Relaxed structures from a DFT study of PF2 adsorbed on Al/Ni-terminated NiAl(110)

They can include metastable forms and reference structures, such as a clean host or a free molecule. Learned potentials proposed many of the starting structures, and made any amorphous part.

A slab (Al32F2Ni32P), relaxed in rev-vdW-DF2 with the first 32 atoms held:
67
Lattice="9.9787 0 0 -3.3262 9.408 0 0 0 22.5" pbc="T T F"
Ni 0 0 6
Al 2.495 0 6
Ni 4.989 0 6
Al 7.484 0 6
Al -0.832 2.352 6
Ni 1.663 2.352 6
Al 4.158 2.352 6
Ni 6.652 2.352 6
Ni -1.663 4.704 6
Al 0.832 4.704 6
Ni 3.326 4.704 6
Al 5.821 4.704 6
Al -2.495 7.056 6
Ni 0 7.056 6
Al 2.495 7.056 6
Ni 4.989 7.056 6
Al 0.832 1.176 8.037
Ni 3.326 1.176 8.037
Al 5.821 1.176 8.037
Ni 8.316 1.176 8.037
Ni 0 3.528 8.037
Al 2.495 3.528 8.037
Ni 4.989 3.528 8.037
Al 7.484 3.528 8.037
Al -0.832 5.88 8.037
Ni 1.663 5.88 8.037
Al 4.158 5.88 8.037
Ni 6.653 5.88 8.037
Ni -1.663 8.232 8.037
Al 0.832 8.232 8.037
Ni 3.326 8.232 8.037
Al 5.821 8.232 8.037
Ni 4.983 0 10.037
Al 7.475 0.007 10.044
Ni 1.665 2.346 10.036
Al -0.832 2.352 10.036
Ni 6.651 2.358 10.036
Al 0.841 4.697 10.044
Ni 3.333 4.704 10.037
Al 2.495 7.056 10.036
Al 4.158 2.352 10.052
Al 5.823 4.707 10.086
Ni 8.295 4.715 10.052
Ni 5.007 7.04 10.052
Al -2.495 7.056 10.078
Ni -0.018 7.072 10.052
Ni -3.305 9.397 10.052
Al -0.833 9.406 10.086
Ni 3.348 1.207 11.986
Ni 8.31 1.218 11.963
Ni 0.006 3.486 11.963
Ni 4.967 3.497 11.987
Ni 1.704 5.889 11.963
Ni 3.285 8.223 11.963
Al -0.725 5.805 12.072
Ni 6.661 5.892 12.145
Ni -1.672 8.221 12.146
Al 5.715 8.307 12.072
Al 0.837 1.171 12.177
Al 5.823 1.174 12.176
Al 2.492 3.53 12.176
Al 7.478 3.533 12.177
Al 4.165 5.876 12.177
Al 0.825 8.236 12.177
P -2.494 7.055 13.75
F -1.533 6.376 14.864
F 6.524 7.734 14.865

A slab (Al32F2Ni32P), relaxed in rev-vdW-DF2 with the first 32 atoms held:
67
Lattice="9.9787 0 0 -3.3262 9.408 0 0 0 22.5" pbc="T T F"
Ni 0 0 6
Al 2.495 0 6
Ni 4.989 0 6
Al 7.484 0 6
Al -0.832 2.352 6
Ni 1.663 2.352 6
Al 4.158 2.352 6
Ni 6.652 2.352 6
Ni -1.663 4.704 6
Al 0.832 4.704 6
Ni 3.326 4.704 6
Al 5.821 4.704 6
Al -2.495 7.056 6
Ni 0 7.056 6
Al 2.495 7.056 6
Ni 4.989 7.056 6
Al 0.832 1.176 8.037
Ni 3.326 1.176 8.037
Al 5.821 1.176 8.037
Ni 8.316 1.176 8.037
Ni 0 3.528 8.037
Al 2.495 3.528 8.037
Ni 4.989 3.528 8.037
Al 7.484 3.528 8.037
Al -0.832 5.88 8.037
Ni 1.663 5.88 8.037
Al 4.158 5.88 8.037
Ni 6.653 5.88 8.037
Ni -1.663 8.232 8.037
Al 0.832 8.232 8.037
Ni 3.326 8.232 8.037
Al 5.821 8.232 8.037
Ni 5.005 0.007 10.024
Ni 1.663 2.347 10.023
Al 9.143 2.34 10.044
Al 4.161 2.353 10.046
Ni 6.654 2.353 10.031
Ni 3.323 4.718 10.049
Al 5.821 4.694 10.036
Ni 4.988 7.057 10.032
Ni -3.319 9.406 10.031
Al -0.82 9.4 10.042
Al 7.492 0.002 10.052
Ni -1.649 4.708 10.063
Al 0.842 4.707 10.089
Ni -0.009 7.005 10.115
Al 2.492 7.059 10.058
Al 7.478 7.06 10.054
Ni 3.344 1.173 11.97
Ni 8.319 1.166 11.983
Ni -0.028 3.469 11.953
Ni 5.006 3.515 11.969
Ni 6.597 5.86 11.958
Ni -1.653 8.258 11.96
Ni 3.356 8.251 11.967
Al 2.527 3.485 12.132
Ni 1.812 5.834 12.092
Al 0.848 8.249 12.107
Al 0.842 1.171 12.168
Al 5.832 1.17 12.175
Al 7.472 3.508 12.171
Al -0.994 5.895 12.244
Al 4.202 5.875 12.173
Al 5.836 8.234 12.169
P 0.714 5.693 13.885
F 0.779 4.433 14.886
F 0.919 6.792 15.047
